Relaxed structures from a DFT study of an adlayer of C6H6 on Si/Ti-terminated C54-TiSi2(131) (axes a < b < c)

They can include metastable forms and reference structures, such as a clean host or a free molecule. Learned potentials proposed many of the starting structures, and made any amorphous part.

A slab (C18H18Si80Ti40), relaxed in rev-vdW-DF2 with the first 60 atoms held:
156
Lattice="15.1954 0 0 -5.8496 12.1247 0 0 0 27.5" pbc="T T F"
Si 11.738 0.119 6.04
Si 14.413 0.924 6
Ti 1.853 1.734 6.02
Si 4.489 2.544 6.04
Si 7.165 3.349 6
Ti 9.801 4.159 6.02
Si 12.437 4.969 6.04
Si -0.084 5.774 6
Ti 2.553 6.584 6.02
Si 5.189 7.394 6.04
Si 7.864 8.199 6
Ti 10.5 9.009 6.02
Si -2.059 9.819 6.04
Si 0.616 10.623 6
Ti 3.252 11.434 6.02
Si 3.791 0.17 6.575
Ti 6.427 0.98 6.595
Si 9.063 1.79 6.615
Si 11.738 2.595 6.575
Ti -0.821 3.405 6.595
Si 1.815 4.215 6.615
Si 4.49 5.019 6.575
Ti 7.126 5.83 6.595
Si 9.763 6.64 6.615
Si -2.758 7.444 6.575
Ti -0.122 8.255 6.595
Si 2.514 9.065 6.615
Si 5.189 9.869 6.575
Ti 7.826 10.679 6.595
Si -4.734 11.49 6.615
Si 10.264 0.332 8.302
Ti 12.9 1.142 8.322
Si 0.341 1.952 8.342
Si 3.016 2.757 8.302
Ti 5.652 3.567 8.322
Si 8.288 4.377 8.342
Si 10.963 5.181 8.302
Ti -1.596 5.992 8.322
Si 1.04 6.802 8.342
Si 3.715 7.606 8.302
Ti 6.351 8.417 8.322
Si 8.988 9.227 8.342
Si -3.533 10.031 8.302
Ti -0.897 10.842 8.322
Si 1.74 11.652 8.342
Ti 2.279 0.388 8.898
Si 4.915 1.198 8.918
Si 7.59 2.002 8.878
Ti 10.226 2.812 8.898
Si 12.862 3.623 8.918
Si 0.342 4.427 8.878
Ti 2.978 5.237 8.898
Si 5.614 6.048 8.918
Si 8.289 6.852 8.878
Ti 10.925 7.662 8.898
Si -1.634 8.473 8.918
Si 1.041 9.277 8.878
Ti 3.677 10.087 8.898
Si 6.313 10.898 8.918
Si 8.988 11.702 8.878
Si 14.064 2.162 10.631
Si 6.816 4.588 10.619
Si -0.439 7.005 10.61
Si 7.507 9.423 10.622
Si 0.259 11.855 10.628
Ti 8.731 0.56 10.677
Si 11.356 1.371 10.693
Ti 1.486 2.985 10.678
Si 4.115 3.797 10.691
Ti 9.43 5.399 10.667
Si 12.071 6.224 10.672
Ti 2.171 7.827 10.678
Si 4.807 8.651 10.694
Ti 10.12 10.261 10.669
Si -2.44 11.081 10.701
Ti 7.493 11.9 11.142
Si 3.447 1.444 11.214
Ti 6.106 2.213 11.164
Si 11.403 3.869 11.169
Ti -1.166 4.639 11.207
Si 4.142 6.296 11.179
Ti 6.758 7.06 11.213
Si -3.114 8.729 11.194
Ti -0.481 9.48 11.189
Si 4.838 11.132 11.202
Si 0.772 0.613 11.269
Si 8.683 3.033 11.28
Si 1.426 5.452 11.289
Si 9.386 7.888 11.267
Si 2.155 10.312 11.271
Si 10.026 1.538 12.925
Ti 12.523 2.376 12.861
Si 2.786 3.955 12.916
Ti 5.283 4.808 12.871
Si 10.717 6.414 12.856
Ti -1.961 7.235 12.86
Si 3.437 8.862 12.934
Ti 6.008 9.644 12.878
Si -3.813 11.268 12.945
Ti -1.248 12.074 12.879
Si 7.136 0.739 12.986
Si -0.1 3.166 12.976
Si 7.882 5.592 12.973
Si 0.629 8.026 13.007
Si 8.573 10.46 13.015
Si 14.437 0.772 13.365
Ti 9.91 4.077 13.432
Ti 2.65 6.489 13.422
Si 7.937 8.052 13.407
Si 0.628 10.461 13.385
Si 6.154 12.076 13.447
Si 4.801 2.371 13.472
Si 7.272 3.223 13.504
Si 12.6 4.812 13.518
Si -0.005 5.652 13.51
Si 5.284 7.264 13.544
Ti 10.589 8.895 13.525
Si -1.914 9.68 13.514
Ti 1.867 1.661 13.857
Ti 3.279 11.352 13.856
C 7.982 0.098 15.797
C 9.291 0.631 15.839
H 7.119 0.764 15.806
C 0.502 1.242 15.849
C 0.742 2.632 15.768
C 2.074 3.109 15.81
H -0.092 3.336 15.767
H 2.265 4.182 15.815
H -3.836 9.477 15.833
C 3.068 9.955 15.84
C 1.949 10.819 15.843
H 3.744 0.111 15.933
C 1.583 0.334 15.877
C 2.906 0.811 15.903
H 14.676 0.871 15.941
H 9.436 1.711 15.857
C 3.142 2.201 15.917
H -2.79 7.238 15.939
H 2.919 8.875 15.851
H 5.236 9.827 15.877
H 0.947 10.403 15.945
C 4.369 10.492 15.87
H -4.47 11.391 15.907
C 4.546 11.89 15.912
H 11.402 0.181 15.981
H 4.162 2.577 15.992
C 10.729 8.603 16.06
C 11.341 7.343 16.161
H 8.889 9.732 16.284
C 9.364 8.751 16.354
C 10.591 6.239 16.57
H 11.075 5.264 16.662
C 8.618 7.637 16.753
C 9.232 6.389 16.862
H 7.552 7.743 16.96
H 8.641 5.524 17.171

A slab (C24H24Si80Ti40), relaxed in rev-vdW-DF2 with the first 60 atoms held:
168
Lattice="15.1954 0 0 -5.8496 12.1247 0 0 0 27.5" pbc="T T F"
Si 11.738 0.119 6.04
Si 14.413 0.924 6
Ti 1.853 1.734 6.02
Si 4.489 2.544 6.04
Si 7.165 3.349 6
Ti 9.801 4.159 6.02
Si 12.437 4.969 6.04
Si -0.084 5.774 6
Ti 2.553 6.584 6.02
Si 5.189 7.394 6.04
Si 7.864 8.199 6
Ti 10.5 9.009 6.02
Si -2.059 9.819 6.04
Si 0.616 10.623 6
Ti 3.252 11.434 6.02
Si 3.791 0.17 6.575
Ti 6.427 0.98 6.595
Si 9.063 1.79 6.615
Si 11.738 2.595 6.575
Ti -0.821 3.405 6.595
Si 1.815 4.215 6.615
Si 4.49 5.019 6.575
Ti 7.126 5.83 6.595
Si 9.763 6.64 6.615
Si -2.758 7.444 6.575
Ti -0.122 8.255 6.595
Si 2.514 9.065 6.615
Si 5.189 9.869 6.575
Ti 7.826 10.679 6.595
Si -4.734 11.49 6.615
Si 10.264 0.332 8.302
Ti 12.9 1.142 8.322
Si 0.341 1.952 8.342
Si 3.016 2.757 8.302
Ti 5.652 3.567 8.322
Si 8.288 4.377 8.342
Si 10.963 5.181 8.302
Ti -1.596 5.992 8.322
Si 1.04 6.802 8.342
Si 3.715 7.606 8.302
Ti 6.351 8.417 8.322
Si 8.988 9.227 8.342
Si -3.533 10.031 8.302
Ti -0.897 10.842 8.322
Si 1.74 11.652 8.342
Ti 2.279 0.388 8.898
Si 4.915 1.198 8.918
Si 7.59 2.002 8.878
Ti 10.226 2.812 8.898
Si 12.862 3.623 8.918
Si 0.342 4.427 8.878
Ti 2.978 5.237 8.898
Si 5.614 6.048 8.918
Si 8.289 6.852 8.878
Ti 10.925 7.662 8.898
Si -1.634 8.473 8.918
Si 1.041 9.277 8.878
Ti 3.677 10.087 8.898
Si 6.313 10.898 8.918
Si 8.988 11.702 8.878
Si 14.056 2.155 10.626
Si 6.817 4.585 10.631
Si -0.434 7.012 10.618
Si 7.513 9.429 10.614
Si 0.259 11.848 10.623
Ti 8.72 0.56 10.667
Si 11.359 1.381 10.696
Ti 1.483 2.986 10.677
Si 4.11 3.796 10.69
Ti 9.431 5.413 10.688
Si 12.056 6.224 10.703
Ti 2.181 7.824 10.666
Si 4.825 8.649 10.671
Ti 10.118 10.257 10.676
Si -2.443 11.075 10.696
Ti 6.097 2.2 11.137
Si 3.441 1.434 11.197
Si 11.392 3.868 11.21
Ti -1.145 4.638 11.166
Si 4.155 6.294 11.165
Ti 6.781 7.058 11.2
Si -3.11 8.722 11.192
Ti -0.485 9.485 11.201
Si 4.833 11.154 11.191
Ti 7.466 11.905 11.191
Si 0.757 0.614 11.27
Si 8.719 3.035 11.266
Si 1.433 5.46 11.28
Si 9.392 7.881 11.298
Si 2.137 10.312 11.267
Si 9.985 1.551 12.921
Ti 12.546 2.371 12.875
Si 2.783 3.973 12.915
Ti 5.279 4.807 12.858
Ti -1.962 7.231 12.872
Si 3.471 8.838 12.852
Ti 5.982 9.662 12.856
Si -3.808 11.291 12.927
Ti -1.242 12.072 12.876
Si 7.17 0.757 13.016
Si -0.111 3.166 12.984
Si 7.856 5.589 12.995
Si 10.729 6.391 12.967
Si 0.629 8.015 12.97
Si 8.578 10.455 13.01
Si 14.423 0.764 13.389
Si 4.76 2.381 13.436
Si 7.187 3.196 13.358
Ti 2.663 6.506 13.429
Si 0.681 10.473 13.411
Si 12.728 4.803 13.458
Si 0.02 5.65 13.513
Si 5.354 7.242 13.524
Si 7.902 8.059 13.462
Ti 10.596 8.932 13.483
Si -1.935 9.684 13.518
Ti 3.34 11.315 13.52
Si 6.036 12.098 13.521
Ti 1.897 1.673 13.843
Ti 9.828 4.046 13.862
H 9.902 8.131 15.41
C 1.726 0.285 15.811
C 3.015 0.848 15.847
C 0.59 1.126 15.829
H 9.066 1.617 15.789
C 0.743 2.532 15.787
C 9.402 2.65 15.828
C 2.041 3.091 15.824
H -0.133 3.183 15.8
H 2.164 4.174 15.838
C 8.837 5.032 15.838
H -4.248 11.33 15.807
H 3.894 0.199 15.853
H 14.793 0.686 15.934
C 3.164 2.249 15.895
H 11.522 2.162 15.852
C 10.775 2.959 15.863
H 7.379 3.425 15.931
C 8.436 3.679 15.86
C 11.173 4.307 15.939
C 10.219 5.337 15.882
H 8.094 5.829 15.871
H 5.069 9.605 15.935
H 4.078 11.872 15.868
H 4.161 2.687 15.961
H 12.229 4.556 16.032
H 10.553 6.366 15.957
C 3.428 11.01 16.081
C 10.161 8.845 16.22
C 4.008 9.734 16.163
H 7.46 0.05 16.318
H 8.131 9.573 16.287
H -2.96 8.248 16.378
C 2.066 11.184 16.377
H 3.697 7.654 16.634
C 3.233 8.641 16.556
C -3.764 8.85 16.807
C 1.878 8.818 16.849
C 9.115 9.6 16.763
C 1.294 10.082 16.758
H 0.229 10.21 16.961
H 1.268 7.96 17.142
C -3.539 9.636 17.939
C 9.344 10.368 17.903
H 8.535 10.958 18.336
H -2.55 9.656 18.4
C -4.581 10.388 18.487
H -4.401 10.997 19.374

A slab (C24H24Si80Ti40), relaxed in rev-vdW-DF2 with the first 60 atoms held:
168
Lattice="15.1954 0 0 -5.8496 12.1247 0 0 0 27.5" pbc="T T F"
Si 11.738 0.119 6.04
Si 14.413 0.924 6
Ti 1.853 1.734 6.02
Si 4.489 2.544 6.04
Si 7.165 3.349 6
Ti 9.801 4.159 6.02
Si 12.437 4.969 6.04
Si -0.084 5.774 6
Ti 2.553 6.584 6.02
Si 5.189 7.394 6.04
Si 7.864 8.199 6
Ti 10.5 9.009 6.02
Si -2.059 9.819 6.04
Si 0.616 10.623 6
Ti 3.252 11.434 6.02
Si 3.791 0.17 6.575
Ti 6.427 0.98 6.595
Si 9.063 1.79 6.615
Si 11.738 2.595 6.575
Ti -0.821 3.405 6.595
Si 1.815 4.215 6.615
Si 4.49 5.019 6.575
Ti 7.126 5.83 6.595
Si 9.763 6.64 6.615
Si -2.758 7.444 6.575
Ti -0.122 8.255 6.595
Si 2.514 9.065 6.615
Si 5.189 9.869 6.575
Ti 7.826 10.679 6.595
Si -4.734 11.49 6.615
Si 10.264 0.332 8.302
Ti 12.9 1.142 8.322
Si 0.341 1.952 8.342
Si 3.016 2.757 8.302
Ti 5.652 3.567 8.322
Si 8.288 4.377 8.342
Si 10.963 5.181 8.302
Ti -1.596 5.992 8.322
Si 1.04 6.802 8.342
Si 3.715 7.606 8.302
Ti 6.351 8.417 8.322
Si 8.988 9.227 8.342
Si -3.533 10.031 8.302
Ti -0.897 10.842 8.322
Si 1.74 11.652 8.342
Ti 2.279 0.388 8.898
Si 4.915 1.198 8.918
Si 7.59 2.002 8.878
Ti 10.226 2.812 8.898
Si 12.862 3.623 8.918
Si 0.342 4.427 8.878
Ti 2.978 5.237 8.898
Si 5.614 6.048 8.918
Si 8.289 6.852 8.878
Ti 10.925 7.662 8.898
Si -1.634 8.473 8.918
Si 1.041 9.277 8.878
Ti 3.677 10.087 8.898
Si 6.313 10.898 8.918
Si 8.988 11.702 8.878
Si 14.065 2.16 10.627
Si 6.82 4.591 10.622
Si -0.441 7.008 10.614
Si 7.506 9.423 10.617
Si 0.259 11.855 10.625
Ti 8.731 0.561 10.677
Si 11.358 1.372 10.693
Ti 1.488 2.986 10.672
Si 4.117 3.8 10.687
Ti 9.432 5.404 10.67
Si 12.07 6.223 10.675
Ti 2.17 7.829 10.678
Si 4.808 8.652 10.693
Ti 10.12 10.261 10.675
Si -2.442 11.081 10.704
Ti 7.494 11.903 11.143
Si 3.448 1.444 11.207
Ti 6.103 2.213 11.151
Si 11.4 3.87 11.184
Ti -1.159 4.639 11.192
Si 4.143 6.299 11.177
Ti 6.76 7.064 11.223
Si -3.112 8.727 11.189
Ti -0.479 9.483 11.181
Si 4.838 11.133 11.205
Si 0.773 0.614 11.274
Si 8.695 3.035 11.283
Si 1.427 5.453 11.28
Si 9.375 7.886 11.28
Si 2.157 10.313 11.27
Si 10.027 1.537 12.921
Ti 12.529 2.369 12.86
Si 2.788 3.961 12.9
Ti 5.282 4.809 12.866
Si 10.723 6.404 12.868
Ti -1.968 7.234 12.867
Si 3.439 8.861 12.934
Ti 6.009 9.642 12.877
Ti -1.249 12.076 12.875
Si 7.129 0.738 12.977
Si -0.106 3.159 12.963
Si 7.885 5.583 12.961
Si 0.622 8.027 13.002
Si 8.568 10.449 12.996
Si -3.813 11.283 12.967
Si 14.441 0.762 13.384
Ti 2.645 6.491 13.417
Si 0.624 10.46 13.38
Si 4.798 2.373 13.469
Si 7.246 3.201 13.462
Ti 9.908 4.069 13.514
Si 12.643 4.804 13.497
Si -0.004 5.652 13.5
Si 5.281 7.26 13.547
Si 7.929 8.044 13.464
Ti 10.589 8.898 13.506
Si -1.906 9.684 13.499
Si 6.16 12.07 13.452
Ti 3.268 11.348 13.846
Ti 1.871 1.691 13.873
H 10.127 5.351 15.291
H -3.957 9.771 15.393
H -0.1 3.421 15.727
C 7.943 0.077 15.775
C 9.238 0.641 15.805
H 7.065 0.725 15.776
H 9.357 1.722 15.803
C 0.739 2.723 15.754
C 2.067 3.213 15.78
H 2.246 4.287 15.75
C 3.081 9.958 15.836
C 1.942 10.796 15.832
C 0.512 1.336 15.887
C 3.144 2.321 15.915
H 2.958 8.875 15.854
H 5.252 9.882 15.885
H 0.949 10.357 15.936
C 4.369 10.526 15.869
C 4.513 11.928 15.896
H 3.764 0.237 16.009
H 11.358 0.246 15.962
C 1.602 0.442 15.955
C 2.921 0.93 15.955
H 14.69 0.957 15.984
H 4.161 2.71 15.97
C 9.861 4.572 16.043
H 7.759 5.077 15.994
H 8.803 9.964 16.012
C 10.756 9.023 16.059
H -4.44 11.505 16.056
H -2.588 7.941 16.318
H 11.909 3.956 16.352
C 8.536 4.493 16.493
C 9.421 9.178 16.454
C -3.627 8.04 16.641
C 10.88 3.871 16.706
C 8.891 8.325 17.426
C 8.229 3.695 17.597
C 11.039 7.217 17.632
H 7.845 8.422 17.721
C 10.567 3.089 17.818
H 7.197 3.623 17.945
C 9.702 7.358 18.018
H 11.665 6.456 18.101
H 11.356 2.545 18.341
C 9.244 3.002 18.261
H 9.289 6.697 18.783
H 9.002 2.383 19.127

A slab (C24H24Si80Ti40), relaxed in rev-vdW-DF2 with the first 60 atoms held:
168
Lattice="15.1954 0 0 -5.8496 12.1247 0 0 0 27.5" pbc="T T F"
Si 11.738 0.119 6.04
Si 14.413 0.924 6
Ti 1.853 1.734 6.02
Si 4.489 2.544 6.04
Si 7.165 3.349 6
Ti 9.801 4.159 6.02
Si 12.437 4.969 6.04
Si -0.084 5.774 6
Ti 2.553 6.584 6.02
Si 5.189 7.394 6.04
Si 7.864 8.199 6
Ti 10.5 9.009 6.02
Si -2.059 9.819 6.04
Si 0.616 10.623 6
Ti 3.252 11.434 6.02
Si 3.791 0.17 6.575
Ti 6.427 0.98 6.595
Si 9.063 1.79 6.615
Si 11.738 2.595 6.575
Ti -0.821 3.405 6.595
Si 1.815 4.215 6.615
Si 4.49 5.019 6.575
Ti 7.126 5.83 6.595
Si 9.763 6.64 6.615
Si -2.758 7.444 6.575
Ti -0.122 8.255 6.595
Si 2.514 9.065 6.615
Si 5.189 9.869 6.575
Ti 7.826 10.679 6.595
Si -4.734 11.49 6.615
Si 10.264 0.332 8.302
Ti 12.9 1.142 8.322
Si 0.341 1.952 8.342
Si 3.016 2.757 8.302
Ti 5.652 3.567 8.322
Si 8.288 4.377 8.342
Si 10.963 5.181 8.302
Ti -1.596 5.992 8.322
Si 1.04 6.802 8.342
Si 3.715 7.606 8.302
Ti 6.351 8.417 8.322
Si 8.988 9.227 8.342
Si -3.533 10.031 8.302
Ti -0.897 10.842 8.322
Si 1.74 11.652 8.342
Ti 2.279 0.388 8.898
Si 4.915 1.198 8.918
Si 7.59 2.002 8.878
Ti 10.226 2.812 8.898
Si 12.862 3.623 8.918
Si 0.342 4.427 8.878
Ti 2.978 5.237 8.898
Si 5.614 6.048 8.918
Si 8.289 6.852 8.878
Ti 10.925 7.662 8.898
Si -1.634 8.473 8.918
Si 1.041 9.277 8.878
Ti 3.677 10.087 8.898
Si 6.313 10.898 8.918
Si 8.988 11.702 8.878
Si 14.067 2.156 10.633
Si 6.8 4.585 10.582
Ti 9.437 5.387 10.648
Si 12.113 6.218 10.624
Si -0.425 7.008 10.617
Si 7.494 9.416 10.608
Si 0.257 11.856 10.621
Ti 8.73 0.565 10.684
Si 11.352 1.373 10.71
Ti 1.481 2.987 10.682
Si 4.096 3.798 10.705
Ti 2.169 7.839 10.669
Si 4.805 8.644 10.71
Ti 10.119 10.255 10.672
Si -2.452 11.076 10.701
Ti 7.493 11.898 11.148
Si 3.437 1.433 11.188
Ti 6.095 2.211 11.167
Si 11.414 3.875 11.203
Ti -1.147 4.63 11.18
Si 4.121 6.301 11.206
Si -3.103 8.722 11.174
Ti -0.486 9.486 11.177
Si 4.837 11.134 11.199
Si 0.773 0.605 11.274
Si 8.68 3.033 11.278
Si 1.45 5.458 11.279
Ti 6.778 7.048 11.313
Si 9.365 7.867 11.294
Si 2.15 10.317 11.258
Si 10.82 6.358 12.702
Ti 12.545 2.379 12.872
Ti 5.276 4.798 12.864
Si 7.865 5.456 12.921
Ti -1.964 7.233 12.873
Si 3.407 8.872 12.929
Ti 5.975 9.669 12.893
Si -3.818 11.247 12.941
Ti -1.257 12.07 12.863
Si 7.145 0.737 12.985
Si 10.017 1.592 12.955
Si -0.088 3.166 12.997
Si 2.756 3.972 12.982
Si 0.619 8.048 12.998
Si 8.558 10.492 13.052
Si 14.445 0.784 13.374
Si 4.701 2.382 13.421
Si -0.033 5.618 13.437
Si 7.935 8.166 13.39
Si 0.608 10.461 13.389
Si 6.152 12.094 13.44
Si 7.165 3.161 13.506
Ti 2.611 6.503 13.492
Si 5.195 7.26 13.543
Ti 10.566 8.832 13.46
Si -1.917 9.68 13.529
Ti 9.893 4.158 13.57
Si 12.694 4.789 13.566
Ti 3.292 11.377 13.844
Ti 1.892 1.6 13.87
C 8.649 5.881 14.895
C 8.917 7.4 14.963
H 7.615 5.683 15.24
C 10.374 7.75 15.263
H 1.927 5.68 15.418
C 9.614 4.993 15.585
H 10.506 8.839 15.559
C 7.996 0.101 15.796
C 1.519 0.157 15.819
C 9.301 0.647 15.836
H 7.127 0.759 15.816
H 8.291 7.834 15.772
H 2.97 8.89 15.788
H 5.275 9.86 15.831
C 3.106 9.969 15.797
C 4.401 10.518 15.831
C 1.98 10.822 15.829
H -4.624 11.233 15.787
H -2.199 11.865 15.838
C 2.88 0.515 15.855
H 14.668 0.869 15.947
C 0.521 1.157 15.862
H 9.439 1.727 15.87
C 3.237 1.873 15.942
C 0.88 2.523 15.858
C 2.251 2.874 15.903
H 0.11 3.295 15.899
H 0.983 10.39 15.934
C 4.565 11.917 15.897
H 11.416 0.218 15.97
H 4.286 2.155 16.03
H 2.551 3.913 15.99
H 9.194 4.069 16.017
C 11.142 6.854 16.074
C 10.78 5.536 16.215
C 2.141 6.412 16.224
H 0.1 7.116 16.204
H 4.214 5.842 16.473
H -3.124 7.223 16.515
C 1.066 7.163 16.713
H 11.412 4.86 16.796
C 3.387 6.441 16.861
C 1.244 7.955 17.848
C 3.56 7.247 17.988
H 0.412 8.543 18.238
H 4.53 7.284 18.486
C 2.49 7.997 18.48
H 2.628 8.624 19.363

A slab (C24H24Si80Ti40), relaxed in rev-vdW-DF2 with the first 60 atoms held:
168
Lattice="15.1954 0 0 -5.8496 12.1247 0 0 0 27.5" pbc="T T F"
Si 11.738 0.119 6.04
Si 14.413 0.924 6
Ti 1.853 1.734 6.02
Si 4.489 2.544 6.04
Si 7.165 3.349 6
Ti 9.801 4.159 6.02
Si 12.437 4.969 6.04
Si -0.084 5.774 6
Ti 2.553 6.584 6.02
Si 5.189 7.394 6.04
Si 7.864 8.199 6
Ti 10.5 9.009 6.02
Si -2.059 9.819 6.04
Si 0.616 10.623 6
Ti 3.252 11.434 6.02
Si 3.791 0.17 6.575
Ti 6.427 0.98 6.595
Si 9.063 1.79 6.615
Si 11.738 2.595 6.575
Ti -0.821 3.405 6.595
Si 1.815 4.215 6.615
Si 4.49 5.019 6.575
Ti 7.126 5.83 6.595
Si 9.763 6.64 6.615
Si -2.758 7.444 6.575
Ti -0.122 8.255 6.595
Si 2.514 9.065 6.615
Si 5.189 9.869 6.575
Ti 7.826 10.679 6.595
Si -4.734 11.49 6.615
Si 10.264 0.332 8.302
Ti 12.9 1.142 8.322
Si 0.341 1.952 8.342
Si 3.016 2.757 8.302
Ti 5.652 3.567 8.322
Si 8.288 4.377 8.342
Si 10.963 5.181 8.302
Ti -1.596 5.992 8.322
Si 1.04 6.802 8.342
Si 3.715 7.606 8.302
Ti 6.351 8.417 8.322
Si 8.988 9.227 8.342
Si -3.533 10.031 8.302
Ti -0.897 10.842 8.322
Si 1.74 11.652 8.342
Ti 2.279 0.388 8.898
Si 4.915 1.198 8.918
Si 7.59 2.002 8.878
Ti 10.226 2.812 8.898
Si 12.862 3.623 8.918
Si 0.342 4.427 8.878
Ti 2.978 5.237 8.898
Si 5.614 6.048 8.918
Si 8.289 6.852 8.878
Ti 10.925 7.662 8.898
Si -1.634 8.473 8.918
Si 1.041 9.277 8.878
Ti 3.677 10.087 8.898
Si 6.313 10.898 8.918
Si 8.988 11.702 8.878
Si 14.064 2.16 10.627
Si 6.813 4.589 10.616
Si -0.437 7.006 10.615
Si 7.507 9.426 10.622
Si 0.262 11.852 10.625
Ti 8.732 0.56 10.67
Si 11.358 1.371 10.685
Ti 1.485 2.984 10.68
Si 4.115 3.798 10.691
Ti 9.428 5.401 10.666
Si 12.072 6.227 10.671
Ti 2.17 7.834 10.691
Si 4.8 8.652 10.704
Ti 10.12 10.261 10.669
Si -2.438 11.081 10.701
Ti 7.491 11.901 11.142
Si 3.448 1.444 11.218
Ti 6.106 2.215 11.16
Si 11.403 3.872 11.161
Ti -1.171 4.637 11.196
Si 4.137 6.299 11.19
Ti 6.767 7.063 11.189
Si -3.113 8.731 11.196
Ti -0.477 9.48 11.203
Si 4.84 11.133 11.2
Si 0.773 0.611 11.269
Si 8.682 3.034 11.271
Si 1.434 5.452 11.293
Si 9.386 7.889 11.265
Si 2.159 10.314 11.295
Si 10.029 1.547 12.896
Ti 12.52 2.377 12.853
Si 2.788 3.948 12.912
Ti 5.282 4.804 12.866
Si 10.722 6.417 12.853
Ti -1.962 7.236 12.86
Ti 6.007 9.646 12.876
Si -3.81 11.262 12.942
Ti -1.246 12.07 12.88
Si 7.131 0.734 12.968
Si -0.111 3.16 12.97
Si 7.87 5.597 12.967
Si 0.636 8.019 13.013
Si 3.44 8.868 12.983
Si 8.569 10.454 13.01
Si 14.431 0.768 13.359
Ti 9.908 4.08 13.417
Si 7.929 8.046 13.413
Si 0.625 10.455 13.423
Si 4.823 2.362 13.479
Si 7.28 3.235 13.494
Si 12.604 4.816 13.528
Si -0.032 5.627 13.479
Ti 2.655 6.474 13.481
Si 5.342 7.259 13.501
Ti 10.585 8.896 13.524
Si -1.919 9.676 13.529
Si 6.15 12.075 13.45
Ti 1.852 1.65 13.842
Ti 3.28 11.406 13.889
H 3.13 7.404 15.332
H 7.143 1.005 15.729
H 9.477 1.902 15.734
H -0.211 3.194 15.75
C 7.99 0.319 15.763
C 9.312 0.825 15.777
C 0.516 1.142 15.831
C 0.667 2.546 15.753
C 1.962 3.108 15.781
H 2.078 4.188 15.763
H 3.828 0.23 15.914
C 1.658 0.308 15.857
H 14.718 0.705 15.931
C 2.946 0.874 15.884
C 3.088 2.275 15.889
H -3.095 7.037 15.93
H -3.796 9.408 15.864
C 1.931 11.055 15.914
H -4.316 11.354 15.891
C 4.552 12.073 15.916
H 11.414 0.351 15.96
H 4.082 2.721 15.952
H 5.197 9.999 16.032
C 3.033 10.177 15.989
H 0.92 10.663 16.023
C 4.345 10.68 15.976
C 2.803 6.703 16.133
H 0.736 7.351 16.093
C 10.647 8.636 16.082
H 2.855 9.115 16.112
C 11.064 7.298 16.16
H 8.992 10.02 16.329
H 4.806 5.955 16.414
C 9.32 8.979 16.386
H 10.492 5.271 16.629
C 10.158 6.31 16.554
C 1.485 6.743 16.607
C 3.785 5.963 16.803
C 8.417 7.982 16.77
C 8.839 6.654 16.855
H 7.38 8.242 16.986
H 8.128 5.877 17.144
C 1.145 6.004 17.742
C 3.44 5.248 17.95
H 0.116 6.012 18.106
C 2.121 5.263 18.412
H 4.198 4.668 18.48
H 1.852 4.692 19.302
